Relaxed structures from a DFT study of F on O's site in a stack of orthorhombic Hf0.5Zr0.5O2 between TiN(111) electrodes

They can include metastable forms and reference structures, such as a clean host or a free molecule. Learned potentials proposed many of the starting structures, and made any amorphous part.

A periodic cell (FHf36N60O143Ti80Zr36, net moment 1.3 μB), relaxed in r2SCAN:
356
Lattice="15.1531 0 0 0 10.5307 0 -2.4378 1.1262 24.9902" pbc="T T T"
Ti 8.705 0.164 0.014
Ti 1.06 2.751 0.041
Ti 10.14 2.79 0.018
Ti 4.045 2.854 0.018
Ti 14.758 5.488 -0.001
Ti 1.072 8.034 0.038
Ti 4.06 8.118 0.014
Ti 10.177 8.113 0.008
Ti 2.621 0.177 0.087
Ti 2.629 5.431 0.071
N 10.14 6.321 1.039
N 1.071 1.018 1.149
N 10.205 1.035 1.096
N 13.215 1.033 1.114
N 4.11 1.086 1.128
N 7.133 1.092 1.058
N 2.558 3.677 1.142
N 5.601 3.727 1.082
N 8.648 3.699 1.073
N 11.69 3.694 1.051
N 14.695 3.674 1.073
N 1.062 6.292 1.138
N 4.098 6.348 1.129
N 13.178 6.298 1.079
N 7.121 6.358 1.076
N 11.7 8.927 1.105
N 14.709 8.925 1.122
N 5.61 8.99 1.106
N 8.641 8.952 1.083
N 2.566 8.944 1.151
Ti 8.643 7.201 2.243
Ti 2.582 1.949 2.336
Ti 8.643 1.937 2.273
Ti 11.691 1.941 2.286
Ti 14.714 1.93 2.338
Ti 5.611 1.961 2.277
Ti 1.065 4.545 2.329
Ti 13.2 4.544 2.257
Ti 4.098 4.577 2.332
Ti 7.133 4.568 2.267
Ti 10.159 4.574 2.275
Ti 2.571 7.207 2.341
Ti 5.607 7.229 2.27
Ti 11.696 7.204 2.279
Ti 14.683 7.174 2.331
Ti 1.069 9.825 2.34
Ti 4.111 9.838 2.328
Ti 7.136 9.841 2.273
Ti 10.168 9.841 2.316
Ti 13.206 9.819 2.296
N 5.622 0.204 3.522
N 8.664 0.189 3.512
N 11.693 0.173 3.54
N 7.144 2.821 3.506
N 10.177 2.813 3.518
N 13.198 2.809 3.547
N 11.683 5.439 3.52
N 5.618 5.461 3.518
N 8.66 5.451 3.499
N 7.145 8.087 3.51
N 10.176 8.071 3.518
N 2.582 0.175 3.576
N 14.708 0.175 3.574
N 1.066 2.807 3.581
N 4.097 2.815 3.559
N 2.578 5.436 3.575
N 14.7 5.435 3.561
N 1.06 8.069 3.578
N 4.095 8.074 3.557
N 13.193 8.07 3.556
Ti 7.158 1.034 4.724
Ti 8.673 3.699 4.72
Ti 7.142 6.315 4.712
Ti 8.663 8.963 4.732
Ti 1.074 1.048 4.841
Ti 13.175 1.031 4.809
Ti 4.094 1.053 4.795
Ti 10.18 1.075 4.76
Ti -0.454 3.697 4.791
Ti 2.596 3.696 4.827
Ti 5.615 3.68 4.764
Ti 11.682 3.695 4.786
Ti 1.088 6.316 4.836
Ti 4.096 6.308 4.804
Ti 10.17 6.347 4.751
Ti 13.167 6.294 4.795
Ti -0.446 8.959 4.802
Ti 2.601 8.953 4.825
Ti 5.631 8.959 4.761
Ti 11.677 8.954 4.8
N 5.668 1.948 5.941
N 8.67 1.925 5.936
N 10.175 4.546 5.941
N 7.158 4.58 5.879
N 5.64 7.212 5.939
N 8.663 7.185 5.935
N 10.164 9.818 5.944
N 7.15 9.871 5.914
N -0.463 1.928 6.013
N 2.608 1.903 6.017
N 11.69 1.961 5.973
N 4.127 4.544 6.001
N 1.071 4.571 6.008
N 13.152 4.597 6.009
N -0.469 7.192 6.001
N 2.6 7.17 6.001
N 11.681 7.221 5.973
N 1.062 9.834 6.013
N 4.13 9.819 5.964
N 13.144 9.862 6.014
Ti 7.2 2.867 7.02
Ti 5.699 5.434 7.014
Ti 7.17 8.121 6.995
Ti 5.619 10.743 7.029
Ti 10.188 2.766 7.124
Ti 13.225 2.872 7.106
Ti -0.491 5.428 7.122
Ti 8.653 5.394 7.053
Ti 11.604 5.505 7.093
Ti 10.182 8.045 7.121
Ti 4.169 8.098 7.117
Ti 13.211 8.137 7.101
Ti -0.518 10.693 7.141
Ti 8.664 10.689 7.059
Ti 11.587 10.78 7.113
Ti 1.073 2.82 7.152
Ti 4.19 2.794 7.151
Ti 2.624 5.385 7.175
Ti 1.058 8.084 7.151
Ti 2.649 10.629 7.175
O 5.796 9.02 8.133
O 5.824 3.687 8.193
O 7.135 6.363 8.165
O 1.193 1.116 8.358
O 8.69 3.629 8.442
O 1.136 6.404 8.374
O 4.219 0.933 8.49
O 9.913 1.028 8.494
O -0.58 3.524 8.455
O 9.93 6.277 8.474
O -0.604 8.778 8.453
O 8.684 8.832 8.466
Zr 2.67 2.269 9.553
Zr 10.464 4.486 9.575
Zr 0.736 4.725 9.584
Zr 2.611 7.549 9.576
Zr 10.458 9.765 9.575
Zr 0.707 9.987 9.582
Zr 8.098 1.854 9.726
Zr 13.125 1.731 9.827
Zr 4.925 4.427 9.85
Zr 13.102 7.031 9.828
Zr 8.108 7.108 9.772
Zr 4.826 9.651 9.793
O 6.671 0.595 10.615
O 6.647 3.175 10.724
O 11.743 3.205 10.703
O 6.665 5.84 10.704
O 6.612 8.441 10.7
O 11.717 8.473 10.714
O 11.717 0.568 10.818
O 11.712 5.834 10.812
O 1.784 0.721 11.006
O 1.377 3.276 10.985
O -0.808 5.561 11.038
O 1.772 5.981 11.036
O 1.315 8.558 11.028
O 9.184 0.505 11.091
O 9.207 3.126 11.123
O 9.183 5.775 11.082
O -0.804 10.812 11.079
O 4.01 2.902 11.166
O 9.176 8.376 11.18
O 3.952 8.155 11.258
O -1.112 2.799 11.456
O 13.998 8.047 11.495
O 4.394 10.7 11.604
O 4.402 5.423 11.659
Hf 7.744 9.747 11.932
Hf 5.545 1.8 12.003
Hf 10.583 1.847 12.046
Hf 12.917 4.416 12.036
Hf 7.762 4.474 11.962
Hf 5.524 7.083 12.021
Hf 10.591 7.11 12.064
Hf 12.904 9.686 12.057
Hf 0.491 1.79 12.208
Hf 2.715 4.445 12.174
Hf 0.476 7.061 12.224
Hf 2.712 9.704 12.16
O 6.911 0.669 13.238
O 11.915 0.626 13.317
O 6.478 3.3 13.259
O 11.534 3.268 13.286
O 6.915 5.935 13.268
O 11.923 5.889 13.31
O 11.524 8.534 13.299
O 6.473 8.573 13.252
O 1.448 3.167 13.474
O 1.788 5.799 13.502
O 1.442 8.432 13.495
O 1.786 11.07 13.491
O 8.875 3.996 13.747
O 9.547 1.364 13.796
O 9.55 6.622 13.803
O 8.858 9.272 13.758
O -0.587 1.279 13.929
O 4.555 1.409 13.912
O -1.237 3.976 13.867
O 3.793 3.956 13.94
O -0.588 6.541 13.944
O 4.561 6.682 13.946
O -1.245 9.246 13.885
O 3.787 9.233 13.948
Zr 7.859 2.244 14.559
Zr 12.913 2.207 14.618
Zr 10.535 4.84 14.596
Zr 5.483 4.868 14.559
Zr 7.854 7.512 14.556
Zr 12.913 7.478 14.625
Zr 5.474 10.132 14.555
Zr 10.519 10.108 14.595
Zr 2.86 2.169 14.727
Zr 2.854 7.439 14.734
Zr 0.418 4.788 14.763
Zr 0.422 10.058 14.757
O 6.896 0.844 15.845
O 6.515 3.489 15.847
O 6.505 8.75 15.841
O 11.913 0.847 15.902
O 11.555 3.479 15.874
O 6.904 6.104 15.856
O 11.913 6.112 15.894
O 11.546 8.746 15.88
O 1.799 0.852 16.011
O 1.465 3.475 16.033
O 1.799 6.12 16.017
O 1.457 8.746 16.045
O 8.911 2.82 16.338
O 8.903 8.081 16.34
O -1.193 2.8 16.407
O 4.483 5.425 16.372
O 9.535 5.431 16.383
O -1.201 8.062 16.418
O 4.482 10.696 16.371
O 9.523 10.706 16.377
O 3.861 2.802 16.456
O -0.583 5.433 16.505
O 3.853 8.071 16.463
O -0.588 10.7 16.498
Hf 5.547 1.895 17.104
Hf 10.548 1.901 17.135
Hf 7.867 4.521 17.128
Hf 5.537 7.155 17.093
Hf 10.549 7.168 17.132
Hf 7.854 9.795 17.114
Hf 2.847 4.534 17.215
Hf 12.899 4.512 17.172
Hf 2.844 9.802 17.219
Hf 12.893 9.778 17.175
Hf 0.454 1.888 17.259
Hf 0.456 7.161 17.267
O 6.55 3.236 18.406
O 11.55 3.258 18.428
O 6.878 5.883 18.426
O 11.899 5.89 18.447
O 6.524 8.511 18.407
O 11.548 8.518 18.434
O 6.874 11.149 18.432
O 1.799 5.82 18.517
O 1.794 11.088 18.517
O 11.892 11.152 18.463
O 1.485 3.187 18.584
O 1.486 8.454 18.597
O 4.491 1.357 18.797
O 4.492 6.621 18.787
O 9.519 1.39 18.883
O -1.22 3.972 18.922
O 3.872 3.965 18.925
O 8.886 4.004 18.923
O 9.52 6.637 18.883
O -1.217 9.243 18.919
O 3.868 9.237 18.931
O 8.875 9.269 18.874
O -0.576 1.335 19.006
O -0.574 6.605 19.01
Zr 7.887 2.235 19.745
Zr 12.902 2.22 19.71
Zr 5.502 4.867 19.671
Zr 10.534 4.887 19.706
Zr 7.868 7.486 19.683
Zr 12.907 7.499 19.718
Zr 10.496 10.148 19.711
Zr 5.488 10.151 19.677
Zr 2.922 2.166 19.775
Zr 0.449 4.802 19.772
Zr 2.944 7.433 19.778
Zr 0.438 10.068 19.784
O 11.489 3.528 21.034
O 6.487 3.553 21.01
O 1.782 6.208 21.047
O 11.489 8.819 21.044
O 1.769 11.466 21.037
O 4.273 5.76 21.124
O 6.835 6.161 21.092
O 11.956 6.166 21.078
O 6.475 8.791 21.057
O 4.243 11.022 21.13
O 6.783 11.435 21.09
O 11.955 11.433 21.111
O 1.461 3.577 21.235
O 8.973 8.222 21.309
O 1.449 8.846 21.25
O -1.191 2.929 21.394
O 3.916 3.085 21.433
O 9.485 5.626 21.416
O -1.206 8.215 21.409
O 3.908 8.332 21.445
O 9.449 10.918 21.361
O 8.912 2.945 21.466
O -0.615 5.513 21.471
O -0.635 10.771 21.495
Hf 7.928 9.809 22.125
Hf 0.366 1.907 22.194
Hf 5.378 1.987 22.206
Hf 7.938 4.634 22.171
Hf 12.941 4.563 22.207
Hf 2.894 4.742 22.241
Hf 0.352 7.19 22.192
Hf 5.405 7.223 22.22
Hf 10.496 7.305 22.245
Hf 12.882 9.861 22.245
Hf 2.89 9.964 22.24
Hf 10.538 2.016 22.286
F 11.309 5.51 23.406
O 12.177 3.026 23.615
O 4.57 5.693 23.62
O 12.203 8.283 23.608
O 1.606 11.038 23.645
O 4.69 11.085 23.646
O 6.305 3.055 23.684
O 1.613 5.76 23.651
O 10.923 10.95 23.651
O 0.166 3.052 23.848
O 7.717 11.01 23.762
O 0.173 8.332 23.853
Ti 4.696 4.019 24.936
Ti 6.133 6.584 24.936
Ti 10.781 9.187 24.922
Ti 4.64 9.289 24.937
Ti 9.276 1.206 24.987
Ti 3.168 1.306 24.987
Ti 12.294 1.273 24.972
Ti 10.751 3.811 24.978
Ti 3.181 6.6 24.968
Ti 9.167 6.587 24.968

A periodic cell (FHf36N60O143Ti80Zr36, net moment 0.3 μB), relaxed in r2SCAN:
356
Lattice="15.1531 0 0 0 10.5307 0 -2.4378 1.1262 24.9902" pbc="T T T"
Ti 8.704 0.163 0.013
Ti 1.057 2.748 0.039
Ti 10.138 2.791 0.016
Ti 4.045 2.852 0.015
Ti 1.069 8.033 0.035
Ti 4.059 8.116 0.011
Ti 10.175 8.113 0.01
Ti 2.618 0.175 0.086
Ti 2.626 5.431 0.07
N 11.687 3.695 1.05
N 10.138 6.322 1.04
N 1.07 1.017 1.148
N 10.204 1.034 1.094
N 13.212 1.034 1.111
N 4.107 1.084 1.127
N 7.131 1.091 1.057
N 2.556 3.676 1.139
N 5.599 3.725 1.081
N 8.647 3.699 1.072
N 14.693 3.674 1.071
N 1.055 6.289 1.134
N 4.096 6.346 1.127
N 13.176 6.299 1.085
N 7.119 6.356 1.074
N 2.564 8.941 1.15
N 11.698 8.928 1.105
N 14.706 8.924 1.12
N 5.607 8.988 1.104
N 8.638 8.952 1.083
Ti 8.641 7.201 2.242
Ti 2.58 1.947 2.334
Ti 8.642 1.936 2.271
Ti 11.688 1.941 2.284
Ti 14.714 1.93 2.336
Ti 5.608 1.961 2.276
Ti 1.062 4.544 2.326
Ti 13.198 4.542 2.255
Ti 4.097 4.574 2.33
Ti 7.13 4.567 2.265
Ti 10.157 4.574 2.274
Ti 2.569 7.203 2.338
Ti 5.603 7.229 2.269
Ti 11.694 7.204 2.276
Ti 14.683 7.175 2.332
Ti 1.067 9.826 2.337
Ti 4.11 9.835 2.327
Ti 7.133 9.84 2.272
Ti 10.165 9.84 2.316
Ti 13.204 9.817 2.295
N 5.62 0.203 3.52
N 8.662 0.188 3.511
N 11.692 0.173 3.539
N 7.142 2.821 3.504
N 10.175 2.812 3.516
N 13.196 2.808 3.545
N 8.658 5.45 3.498
N 11.681 5.439 3.519
N 5.616 5.46 3.517
N 7.142 8.086 3.508
N 10.175 8.07 3.518
N 2.58 0.173 3.575
N 14.706 0.175 3.573
N 1.064 2.805 3.58
N 4.095 2.814 3.558
N 2.576 5.435 3.573
N 14.698 5.434 3.56
N 1.058 8.068 3.576
N 4.093 8.072 3.555
N 13.191 8.07 3.555
Ti 7.156 1.034 4.722
Ti 8.671 3.698 4.718
Ti 7.14 6.314 4.71
Ti 8.662 8.961 4.731
Ti 1.073 1.047 4.84
Ti 13.174 1.03 4.807
Ti 4.093 1.052 4.793
Ti 10.178 1.075 4.759
Ti -0.455 3.697 4.79
Ti 2.594 3.694 4.825
Ti 5.613 3.68 4.763
Ti 11.681 3.694 4.785
Ti 1.086 6.315 4.836
Ti 4.095 6.307 4.803
Ti 10.168 6.345 4.75
Ti 13.166 6.293 4.794
Ti -0.448 8.958 4.801
Ti 2.599 8.951 4.823
Ti 5.63 8.958 4.762
Ti 11.676 8.953 4.798
N 5.667 1.947 5.94
N 8.669 1.924 5.934
N 10.173 4.545 5.94
N 7.156 4.579 5.878
N 5.638 7.21 5.937
N 8.661 7.184 5.934
N 10.163 9.817 5.943
N 7.148 9.87 5.913
N -0.464 1.927 6.012
N 2.607 1.903 6.016
N 11.689 1.96 5.972
N 4.125 4.543 5.999
N 1.07 4.57 6.007
N 13.151 4.596 6.007
N -0.471 7.191 6
N 2.598 7.17 5.999
N 11.68 7.221 5.972
N 1.061 9.832 6.012
N 4.129 9.817 5.962
N 13.143 9.861 6.013
Ti 7.199 2.865 7.019
Ti 5.698 5.434 7.013
Ti 7.169 8.119 6.993
Ti 5.617 10.743 7.029
Ti 4.189 2.793 7.15
Ti 10.188 2.765 7.122
Ti 13.225 2.872 7.105
Ti -0.492 5.428 7.122
Ti 8.651 5.394 7.051
Ti 11.602 5.504 7.091
Ti 10.182 8.044 7.12
Ti 1.058 8.083 7.15
Ti 4.167 8.097 7.114
Ti 13.21 8.136 7.101
Ti -0.518 10.692 7.141
Ti 8.662 10.689 7.057
Ti 11.586 10.779 7.111
Ti 1.072 2.819 7.151
Ti 2.622 5.385 7.172
Ti 2.648 10.63 7.172
O 5.794 9.018 8.131
O 5.823 3.688 8.191
O 7.134 6.362 8.165
O 1.193 1.114 8.358
O 8.69 3.627 8.441
O 1.135 6.402 8.374
O 4.219 0.931 8.489
O 9.913 1.024 8.492
O -0.58 3.523 8.455
O 9.93 6.274 8.472
O -0.603 8.778 8.451
O 8.685 8.83 8.465
Zr 2.673 2.267 9.552
Zr 10.466 4.482 9.575
Zr 0.737 4.722 9.583
Zr 2.614 7.548 9.575
Zr 10.461 9.762 9.573
Zr 0.709 9.985 9.581
Zr 8.101 1.851 9.725
Zr 13.129 1.73 9.826
Zr 13.105 7.031 9.828
Zr 8.111 7.105 9.77
Zr 4.83 9.649 9.793
Zr 4.926 4.424 9.85
O 6.675 0.592 10.614
O 6.65 3.172 10.722
O 11.747 3.204 10.702
O 6.669 5.837 10.703
O 6.616 8.438 10.698
O 11.722 8.472 10.713
O 11.72 0.566 10.816
O 11.715 5.833 10.808
O 1.788 0.719 11.004
O 1.38 3.275 10.984
O -0.805 5.56 11.037
O 1.775 5.979 11.034
O 1.319 8.557 11.027
O 9.188 0.503 11.089
O 9.211 3.124 11.12
O 9.187 5.772 11.082
O -0.801 10.81 11.077
O 4.013 2.9 11.166
O 9.179 8.373 11.178
O 3.956 8.154 11.255
O -1.108 2.797 11.456
O 14.002 8.046 11.493
O 4.397 10.699 11.602
O 4.404 5.423 11.656
Hf 7.748 9.745 11.93
Hf 5.549 1.798 12.002
Hf 10.586 1.845 12.044
Hf 12.921 4.414 12.034
Hf 7.765 4.472 11.96
Hf 5.528 7.081 12.02
Hf 10.595 7.108 12.063
Hf 12.909 9.684 12.056
Hf 0.496 1.789 12.207
Hf 2.718 4.444 12.172
Hf 0.48 7.059 12.223
Hf 2.716 9.702 12.159
O 6.916 0.666 13.236
O 11.92 0.623 13.315
O 6.483 3.297 13.258
O 11.538 3.265 13.285
O 6.919 5.933 13.267
O 11.927 5.886 13.307
O 11.528 8.532 13.297
O 6.478 8.57 13.251
O 1.453 3.165 13.474
O 1.792 5.798 13.501
O 1.446 8.43 13.494
O 1.791 11.069 13.49
O 8.881 3.994 13.745
O 9.552 1.362 13.795
O 9.554 6.62 13.801
O 8.863 9.269 13.756
O -0.582 1.276 13.928
O 4.56 1.406 13.911
O -1.232 3.974 13.866
O 3.798 3.954 13.939
O -0.583 6.538 13.943
O 4.566 6.679 13.945
O -1.24 9.244 13.884
O 3.793 9.231 13.947
Zr 7.864 2.242 14.557
Zr 12.918 2.205 14.616
Zr 10.54 4.837 14.593
Zr 5.488 4.866 14.558
Zr 7.859 7.51 14.554
Zr 12.918 7.476 14.623
Zr 5.479 10.13 14.554
Zr 10.523 10.105 14.593
Zr 2.865 2.167 14.726
Zr 2.859 7.437 14.733
Zr 0.423 4.786 14.762
Zr 0.427 10.056 14.756
O 6.903 0.842 15.843
O 6.521 3.487 15.846
O 6.511 8.748 15.84
O 11.92 0.845 15.901
O 11.561 3.477 15.872
O 6.91 6.102 15.856
O 11.92 6.109 15.891
O 11.553 8.744 15.877
O 1.805 0.851 16.009
O 1.471 3.474 16.032
O 1.805 6.118 16.015
O 1.463 8.744 16.044
O 8.917 2.818 16.336
O 8.91 8.079 16.337
O -1.186 2.798 16.405
O 4.49 5.423 16.371
O 9.541 5.428 16.381
O -1.195 8.06 16.415
O 4.489 10.694 16.37
O 9.53 10.704 16.375
O 3.868 2.8 16.455
O -0.576 5.431 16.503
O 3.859 8.069 16.462
O -0.582 10.698 16.497
Hf 5.554 1.893 17.102
Hf 10.554 1.898 17.133
Hf 7.874 4.519 17.127
Hf 5.544 7.154 17.092
Hf 10.555 7.165 17.129
Hf 7.861 9.792 17.113
Hf 2.854 4.532 17.214
Hf 12.905 4.509 17.169
Hf 2.851 9.8 17.217
Hf 12.899 9.776 17.173
Hf 0.46 1.886 17.257
Hf 0.462 7.159 17.265
O 6.557 3.233 18.405
O 11.558 3.256 18.424
O 6.885 5.881 18.425
O 11.907 5.888 18.443
O 6.532 8.508 18.406
O 11.555 8.516 18.43
O 6.882 11.146 18.428
O 1.806 5.818 18.515
O 1.803 11.086 18.515
O 11.9 11.149 18.463
O 1.492 3.185 18.582
O 1.494 8.451 18.596
O 4.5 1.354 18.796
O 4.5 6.618 18.786
O 9.527 1.388 18.88
O -1.213 3.969 18.92
O 3.88 3.963 18.924
O 8.894 4.002 18.921
O 9.528 6.635 18.879
O -1.209 9.242 18.916
O 3.876 9.235 18.929
O 8.883 9.267 18.872
O -0.568 1.333 19.005
O -0.566 6.602 19.007
Zr 7.896 2.233 19.743
Zr 12.908 2.217 19.708
Zr 5.511 4.865 19.67
Zr 10.543 4.885 19.704
Zr 7.877 7.483 19.683
Zr 12.913 7.497 19.714
Zr 5.498 10.148 19.675
Zr 10.503 10.145 19.711
Zr 2.93 2.164 19.772
Zr 0.456 4.801 19.769
Zr 2.952 7.432 19.775
Zr 0.446 10.066 19.782
O 6.496 3.55 21.01
O 11.5 3.523 21.029
O 1.794 6.205 21.044
O 11.5 8.815 21.039
O 1.781 11.463 21.035
O 4.284 5.754 21.123
O 6.845 6.159 21.091
O 11.967 6.162 21.073
O 6.485 8.789 21.055
O 4.254 11.015 21.129
O 6.793 11.433 21.085
O 11.965 11.429 21.113
O 1.469 3.574 21.233
O 1.459 8.842 21.248
O 8.984 8.218 21.308
O -1.181 2.924 21.391
O 3.925 3.08 21.434
O 9.495 5.623 21.411
O -1.194 8.212 21.403
O 3.916 8.329 21.443
O 9.457 10.915 21.359
O 8.921 2.943 21.463
O -0.603 5.511 21.47
O -0.622 10.768 21.495
Hf 7.938 9.803 22.125
Hf 0.379 1.907 22.191
Hf 5.388 1.981 22.201
Hf 7.949 4.632 22.168
Hf 12.953 4.559 22.202
Hf 2.902 4.74 22.239
Hf 0.364 7.187 22.189
Hf 5.412 7.22 22.219
Hf 10.507 7.301 22.249
Hf 12.895 9.855 22.238
Hf 2.899 9.961 22.239
Hf 10.546 2.015 22.286
F 11.321 5.494 23.392
O 12.179 3.021 23.613
O 4.569 5.693 23.62
O 1.613 5.757 23.647
O 12.208 8.285 23.602
O 1.606 11.035 23.642
O 4.686 11.089 23.646
O 6.299 3.051 23.686
O 10.913 10.955 23.656
O 0.165 3.047 23.846
O 0.17 8.329 23.85
O 7.713 11.007 23.759
Ti 4.694 4.018 24.936
Ti 6.136 6.584 24.934
Ti 10.777 9.183 24.918
Ti 4.638 9.286 24.938
Ti 9.273 1.205 24.986
Ti 3.166 1.304 24.987
Ti 12.292 1.27 24.971
Ti 10.751 3.814 24.976
Ti 3.175 6.597 24.968
Ti 9.167 6.589 24.966
Ti 12.307 6.615 24.985
